Relaxed structures from a DFT study of the etch step (*Si)SiH2Cl + HF(g) → *SiH + SiH2ClF(g) (HF breaking the last Si-Si back bond) on Si(111), with one H on each top Si atom

They can include metastable forms and reference structures, such as a clean host or a free molecule. Learned potentials proposed many of the starting structures, and made any amorphous part.

A slab (ClH19Si55), relaxed in r2SCAN+rVV10 with the first 27 atoms held:
75
Lattice="11.531 0 0 -5.7655 9.9861 0 0 0 25" pbc="T T F"
H 1.922 1.11 6
H 5.765 1.11 6
H 9.609 1.11 6
H 0 4.438 6
H 3.844 4.438 6
H 7.687 4.438 6
H -1.922 7.767 6
H 1.922 7.767 6
H 5.766 7.767 6
Si 1.922 1.11 7.496
Si 5.765 1.11 7.496
Si 9.609 1.11 7.496
Si 0 4.438 7.496
Si 3.844 4.438 7.496
Si 7.687 4.438 7.496
Si -1.922 7.767 7.496
Si 1.922 7.767 7.496
Si 5.766 7.767 7.496
Si 0 0 8.28
Si 3.844 0 8.28
Si 7.687 0 8.28
Si -1.922 3.329 8.28
Si 1.922 3.329 8.28
Si 5.766 3.329 8.28
Si -3.844 6.657 8.28
Si 0 6.657 8.28
Si 3.844 6.657 8.28
Si -0.001 0.001 10.63
Si 3.845 0.001 10.629
Si 7.688 0 10.63
Si -1.921 3.327 10.63
Si 1.922 3.328 10.632
Si 5.765 3.327 10.631
Si -3.842 6.658 10.624
Si 0.002 6.657 10.629
Si 3.842 6.657 10.631
Si 0.001 2.219 11.421
Si 3.843 2.218 11.423
Si 7.688 2.218 11.418
Si -1.921 5.548 11.408
Si 1.922 5.546 11.423
Si 5.768 5.548 11.408
Si -3.842 8.875 11.408
Si 0.001 8.876 11.416
Si 3.844 8.876 11.418
Si 0.001 2.218 13.774
Si 3.842 2.213 13.778
Si 7.688 2.218 13.771
Si -1.921 5.549 13.754
Si 1.917 5.548 13.778
Si 5.77 5.549 13.757
Si -3.841 8.875 13.755
Si 0 8.875 13.767
Si 3.844 8.876 13.771
Si 1.919 1.099 14.535
Si 5.769 1.106 14.536
Si 9.611 1.108 14.535
Si -0.009 4.438 14.535
Si 3.847 4.439 14.528
Si 7.693 4.44 14.524
Si -1.923 7.765 14.525
Si 1.922 7.768 14.536
Si 5.771 7.768 14.523
H 1.915 1.064 16.027
H 5.772 1.098 16.031
H 9.608 1.107 16.03
H 7.703 4.449 16.019
H -0.042 4.453 16.027
H -1.928 7.761 16.02
H 1.918 7.773 16.031
H 5.785 7.771 16.019
Si 4.021 4.529 16.858
H 5.247 3.831 17.316
H 4.065 5.934 17.329
Cl 2.411 3.617 17.776

A slab (ClH19Si55), relaxed in r2SCAN+rVV10 with the first 27 atoms held:
75
Lattice="11.531 0 0 -5.7655 9.9861 0 0 0 25" pbc="T T F"
H 1.922 1.11 6
H 5.765 1.11 6
H 9.609 1.11 6
H 0 4.438 6
H 3.844 4.438 6
H 7.687 4.438 6
H -1.922 7.767 6
H 1.922 7.767 6
H 5.766 7.767 6
Si 1.922 1.11 7.496
Si 5.765 1.11 7.496
Si 9.609 1.11 7.496
Si 0 4.438 7.496
Si 3.844 4.438 7.496
Si 7.687 4.438 7.496
Si -1.922 7.767 7.496
Si 1.922 7.767 7.496
Si 5.766 7.767 7.496
Si 0 0 8.28
Si 3.844 0 8.28
Si 7.687 0 8.28
Si -1.922 3.329 8.28
Si 1.922 3.329 8.28
Si 5.766 3.329 8.28
Si -3.844 6.657 8.28
Si 0 6.657 8.28
Si 3.844 6.657 8.28
Si 0.001 -0.001 10.629
Si 3.845 0.004 10.632
Si 7.688 -0.001 10.628
Si -1.921 3.328 10.629
Si 1.925 3.326 10.631
Si 5.764 3.327 10.632
Si -3.843 6.658 10.629
Si -0.003 6.656 10.626
Si 3.844 6.657 10.629
Si 0.001 2.218 11.415
Si 3.846 2.22 11.435
Si 7.689 2.219 11.415
Si -1.923 5.546 11.417
Si 1.92 5.548 11.407
Si 5.767 5.548 11.415
Si -3.841 8.877 11.414
Si 0.001 8.874 11.411
Si 3.845 8.876 11.414
Si 0.002 2.216 13.765
Si 3.847 2.212 13.797
Si 7.689 2.216 13.764
Si -1.924 5.546 13.769
Si 1.92 5.545 13.755
Si 5.766 5.547 13.766
Si -3.84 8.876 13.765
Si 0.001 8.87 13.759
Si 3.846 8.876 13.765
Si 1.917 1.104 14.541
Si 5.78 1.096 14.536
Si 9.611 1.108 14.529
Si 0.001 4.435 14.527
Si 3.842 4.443 14.538
Si 7.685 4.433 14.533
Si -1.919 7.765 14.529
Si 1.925 7.763 14.522
Si 5.769 7.768 14.526
H 1.896 1.094 16.035
H 5.817 1.061 16.026
H 9.611 1.108 16.025
H -0.002 4.432 16.022
H 7.68 4.431 16.029
H -1.917 7.769 16.025
H 1.927 7.758 16.019
H 5.772 7.779 16.022
Si 3.744 4.633 16.879
H 2.383 5.036 17.31
H 4.718 5.639 17.369
Cl 4.176 2.847 17.821

A slab (ClH19Si55), relaxed in r2SCAN+rVV10 with the first 27 atoms held:
75
Lattice="11.531 0 0 -5.7655 9.9861 0 0 0 25" pbc="T T F"
H 1.922 1.11 6
H 5.765 1.11 6
H 9.609 1.11 6
H 0 4.438 6
H 3.844 4.438 6
H 7.687 4.438 6
H -1.922 7.767 6
H 1.922 7.767 6
H 5.766 7.767 6
Si 1.922 1.11 7.496
Si 5.765 1.11 7.496
Si 9.609 1.11 7.496
Si 0 4.438 7.496
Si 3.844 4.438 7.496
Si 7.687 4.438 7.496
Si -1.922 7.767 7.496
Si 1.922 7.767 7.496
Si 5.766 7.767 7.496
Si 0 0 8.28
Si 3.844 0 8.28
Si 7.687 0 8.28
Si -1.922 3.329 8.28
Si 1.922 3.329 8.28
Si 5.766 3.329 8.28
Si -3.844 6.657 8.28
Si 0 6.657 8.28
Si 3.844 6.657 8.28
Si -0.001 0.001 10.629
Si 3.844 0.001 10.628
Si 7.687 0.001 10.629
Si -1.921 3.33 10.629
Si 1.922 3.33 10.632
Si 5.766 3.33 10.628
Si -3.842 6.662 10.626
Si 0.003 6.656 10.631
Si 3.841 6.658 10.631
Si 0.001 2.221 11.414
Si 3.844 2.22 11.415
Si 7.688 2.22 11.415
Si -1.922 5.549 11.412
Si 1.924 5.547 11.436
Si 5.768 5.551 11.407
Si -3.844 8.88 11.418
Si 0.001 8.876 11.414
Si 3.844 8.878 11.416
Si -0.001 2.221 13.766
Si 3.846 2.221 13.769
Si 7.688 2.22 13.765
Si -1.926 5.551 13.762
Si 1.917 5.55 13.798
Si 5.766 5.553 13.755
Si -3.843 8.882 13.771
Si 0.001 8.876 13.765
Si 3.842 8.878 13.768
Si 1.922 1.117 14.535
Si 5.769 1.107 14.529
Si 9.611 1.111 14.531
Si -0.015 4.435 14.538
Si 3.852 4.44 14.54
Si 7.684 4.441 14.525
Si -1.921 7.769 14.531
Si 1.922 7.776 14.544
Si 5.766 7.771 14.529
H 1.924 1.123 16.032
H 5.779 1.098 16.024
H 9.61 1.114 16.026
H -0.062 4.421 16.028
H 7.678 4.439 16.022
H -1.918 7.766 16.026
H 1.924 7.793 16.038
H 5.766 7.774 16.024
Si 4.072 4.433 16.88
H 5.079 5.434 17.31
H 4.483 3.094 17.368
Cl 2.299 4.912 17.825

A slab (ClH19Si55), relaxed in r2SCAN+rVV10 with the first 27 atoms held:
75
Lattice="11.531 0 0 -5.7655 9.9861 0 0 0 27.5" pbc="T T F"
H 1.922 1.11 6
H 5.765 1.11 6
H 9.609 1.11 6
H 0 4.438 6
H 3.844 4.438 6
H 7.687 4.438 6
H -1.922 7.767 6
H 1.922 7.767 6
H 5.766 7.767 6
Si 1.922 1.11 7.496
Si 5.765 1.11 7.496
Si 9.609 1.11 7.496
Si 0 4.438 7.496
Si 3.844 4.438 7.496
Si 7.687 4.438 7.496
Si -1.922 7.767 7.496
Si 1.922 7.767 7.496
Si 5.766 7.767 7.496
Si 0 0 8.28
Si 3.844 0 8.28
Si 7.687 0 8.28
Si -1.922 3.329 8.28
Si 1.922 3.329 8.28
Si 5.766 3.329 8.28
Si -3.844 6.657 8.28
Si 0 6.657 8.28
Si 3.844 6.657 8.28
Si -0.001 0 10.629
Si 3.845 0.001 10.628
Si 7.688 0 10.63
Si -1.92 3.327 10.629
Si 1.922 3.327 10.632
Si 5.765 3.328 10.63
Si -3.841 6.658 10.624
Si 0.002 6.657 10.628
Si 3.843 6.658 10.631
Si 0.002 2.22 11.42
Si 3.843 2.218 11.422
Si 7.688 2.219 11.418
Si -1.92 5.548 11.408
Si 1.923 5.547 11.423
Si 5.769 5.548 11.408
Si -3.843 8.876 11.408
Si 0.002 8.876 11.415
Si 3.845 8.877 11.418
Si 0.003 2.219 13.774
Si 3.843 2.214 13.779
Si 7.689 2.219 13.769
Si -1.92 5.549 13.755
Si 1.919 5.548 13.779
Si 5.77 5.55 13.757
Si -3.841 8.876 13.755
Si 0.002 8.876 13.766
Si 3.844 8.876 13.772
Si 1.92 1.1 14.536
Si 5.77 1.106 14.535
Si 9.611 1.11 14.533
Si -0.009 4.438 14.535
Si 3.848 4.439 14.529
Si 7.692 4.441 14.524
Si -1.922 7.766 14.524
Si 1.923 7.768 14.537
Si 5.772 7.769 14.525
H 1.918 1.066 16.029
H 5.775 1.097 16.031
H 9.609 1.111 16.028
H 7.703 4.448 16.019
H -0.043 4.454 16.027
H -1.925 7.763 16.019
H 1.919 7.77 16.032
H 5.786 7.774 16.02
Si 4.02 4.525 16.858
H 5.24 3.819 17.318
H 4.069 5.929 17.333
Cl 2.404 3.622 17.776

A slab (ClFH20Si55), relaxed in r2SCAN+rVV10 with the first 27 atoms held:
77
Lattice="11.531 0 0 -5.7655 9.9861 0 0 0 27.5" pbc="T T F"
H 1.922 1.11 6
H 5.765 1.11 6
H 9.609 1.11 6
H 0 4.438 6
H 3.844 4.438 6
H 7.687 4.438 6
H -1.922 7.767 6
H 1.922 7.767 6
H 5.766 7.767 6
Si 1.922 1.11 7.496
Si 5.765 1.11 7.496
Si 9.609 1.11 7.496
Si 0 4.438 7.496
Si 3.844 4.438 7.496
Si 7.687 4.438 7.496
Si -1.922 7.767 7.496
Si 1.922 7.767 7.496
Si 5.766 7.767 7.496
Si 0 0 8.28
Si 3.844 0 8.28
Si 7.687 0 8.28
Si -1.922 3.329 8.28
Si 1.922 3.329 8.28
Si 5.766 3.329 8.28
Si -3.844 6.657 8.28
Si 0 6.657 8.28
Si 3.844 6.657 8.28
Si -0.001 0.001 10.629
Si 3.842 0.004 10.63
Si -1.919 3.328 10.629
Si 1.922 3.329 10.633
Si 5.763 3.331 10.631
Si -3.841 6.66 10.626
Si 0.003 6.66 10.629
Si 3.843 6.659 10.631
Si 1.92 9.984 10.627
Si 0.002 2.221 11.421
Si 3.842 2.221 11.427
Si 7.687 2.216 11.408
Si -1.919 5.549 11.409
Si 1.923 5.548 11.425
Si 5.77 5.551 11.413
Si -3.844 8.877 11.413
Si -0.002 8.878 11.417
Si 3.843 8.879 11.414
Si 0.004 2.22 13.776
Si 3.841 2.219 13.786
Si 7.687 2.202 13.755
Si -1.91 5.556 13.759
Si 1.922 5.552 13.781
Si 5.763 5.561 13.766
Si -3.844 8.878 13.762
Si -0.003 8.876 13.77
Si 3.841 8.877 13.765
Si 1.92 1.102 14.543
Si 5.765 1.106 14.538
Si 9.613 1.109 14.532
Si -0.002 4.437 14.541
Si 3.848 4.443 14.543
Si 7.695 4.43 14.481
Si -1.926 7.77 14.537
Si 1.921 7.773 14.538
Si 5.765 7.781 14.536
H 1.913 1.069 16.034
H 5.782 1.106 16.034
H 9.6 1.112 16.027
H 7.731 4.359 15.986
H -0.033 4.452 16.033
H -1.925 7.763 16.031
H 1.92 7.777 16.033
H 5.755 7.799 16.026
Si 4.017 4.573 16.874
H 7.484 5.592 17.016
H 5.293 3.968 17.329
H 3.948 5.983 17.322
F 7.295 6.323 17.561
Cl 2.477 3.543 17.785

A slab (ClFH20Si55), relaxed in r2SCAN+rVV10 with the first 27 atoms held:
77
Lattice="11.531 0 0 -5.7655 9.9861 0 0 0 27.5" pbc="T T F"
H 1.922 1.11 6
H 5.765 1.11 6
H 9.609 1.11 6
H 0 4.438 6
H 3.844 4.438 6
H 7.687 4.438 6
H -1.922 7.767 6
H 1.922 7.767 6
H 5.766 7.767 6
Si 1.922 1.11 7.496
Si 5.765 1.11 7.496
Si 9.609 1.11 7.496
Si 0 4.438 7.496
Si 3.844 4.438 7.496
Si 7.687 4.438 7.496
Si -1.922 7.767 7.496
Si 1.922 7.767 7.496
Si 5.766 7.767 7.496
Si 0 0 8.28
Si 3.844 0 8.28
Si 7.687 0 8.28
Si -1.922 3.329 8.28
Si 1.922 3.329 8.28
Si 5.766 3.329 8.28
Si -3.844 6.657 8.28
Si 0 6.657 8.28
Si 3.844 6.657 8.28
Si 3.842 0.003 10.632
Si -1.92 3.329 10.629
Si 1.924 3.327 10.632
Si 5.762 3.327 10.632
Si -3.84 6.658 10.629
Si -0.001 6.656 10.629
Si 3.843 6.657 10.629
Si -5.763 9.985 10.629
Si 1.922 9.983 10.624
Si 0.001 2.218 11.415
Si 3.843 2.219 11.436
Si 7.688 2.216 11.404
Si -1.921 5.547 11.422
Si 1.921 5.547 11.415
Si 5.769 5.549 11.411
Si -3.842 8.874 11.42
Si 0 8.876 11.409
Si 3.844 8.876 11.41
Si 0.002 2.215 13.764
Si 3.842 2.211 13.798
Si 7.688 2.2 13.752
Si 1.923 5.548 13.766
Si -1.912 5.554 13.779
Si 5.758 5.553 13.762
Si -3.842 8.87 13.772
Si 0 8.873 13.755
Si 3.844 8.874 13.758
Si 1.912 1.098 14.542
Si 5.773 1.098 14.537
Si 9.613 1.105 14.526
Si 0.007 4.431 14.536
Si 3.844 4.44 14.544
Si 7.686 4.424 14.488
Si -1.915 7.774 14.543
Si 1.922 7.769 14.524
Si 5.762 7.77 14.535
H 1.875 1.077 16.033
H 5.81 1.084 16.029
H 9.604 1.108 16.021
H 0.012 4.427 16.032
H 7.678 4.35 15.994
H -1.886 7.789 16.033
H 1.921 7.781 16.019
H 5.734 7.773 16.027
Si 3.904 4.622 16.89
H 7.693 5.697 16.96
H 5.196 5.204 17.331
H 2.798 5.478 17.382
F 7.73 6.5 17.429
Cl 3.718 2.779 17.8

A slab (ClFH20Si55), relaxed in r2SCAN+rVV10 with the first 27 atoms held:
77
Lattice="11.531 0 0 -5.7655 9.9861 0 0 0 27.5" pbc="T T F"
H 1.922 1.11 6
H 5.765 1.11 6
H 9.609 1.11 6
H 0 4.438 6
H 3.844 4.438 6
H 7.687 4.438 6
H -1.922 7.767 6
H 1.922 7.767 6
H 5.766 7.767 6
Si 1.922 1.11 7.496
Si 5.765 1.11 7.496
Si 9.609 1.11 7.496
Si 0 4.438 7.496
Si 3.844 4.438 7.496
Si 7.687 4.438 7.496
Si -1.922 7.767 7.496
Si 1.922 7.767 7.496
Si 5.766 7.767 7.496
Si 0 0 8.28
Si 3.844 0 8.28
Si 7.687 0 8.28
Si -1.922 3.329 8.28
Si 1.922 3.329 8.28
Si 5.766 3.329 8.28
Si -3.844 6.657 8.28
Si 0 6.657 8.28
Si 3.844 6.657 8.28
Si 0 0.001 10.629
Si 3.844 0.003 10.63
Si -1.919 3.327 10.629
Si 1.923 3.329 10.633
Si 5.763 3.329 10.631
Si -3.842 6.659 10.626
Si 0.003 6.658 10.629
Si 3.844 6.656 10.632
Si 1.919 9.982 10.625
Si 0.002 2.219 11.422
Si 3.843 2.22 11.427
Si 7.687 2.215 11.405
Si -1.92 5.548 11.407
Si 1.923 5.547 11.425
Si 5.772 5.55 11.417
Si -3.843 8.876 11.412
Si -0.002 8.876 11.417
Si 3.842 8.877 11.411
Si 0.004 2.218 13.775
Si 3.843 2.218 13.785
Si 7.688 2.199 13.752
Si 1.922 5.55 13.781
Si -1.909 5.554 13.756
Si 5.766 5.56 13.772
Si -3.844 8.876 13.759
Si -0.005 8.872 13.769
Si 3.84 8.876 13.759
Si 1.92 1.099 14.54
Si 5.767 1.105 14.536
Si 9.612 1.106 14.529
Si -0.002 4.437 14.539
Si 3.85 4.442 14.544
Si 7.7 4.424 14.48
Si -1.928 7.767 14.536
Si 1.921 7.772 14.535
Si 5.763 7.783 14.533
H 1.912 1.062 16.03
H 5.784 1.105 16.031
H 9.597 1.109 16.024
H 7.747 4.343 15.984
H -0.035 4.452 16.031
H -1.928 7.758 16.029
H 1.921 7.782 16.03
H 5.745 7.809 16.023
Si 4.017 4.563 16.874
H 7.505 5.593 16.989
H 5.282 3.941 17.334
H 3.968 5.971 17.332
F 7.266 6.323 17.515
Cl 2.465 3.549 17.784
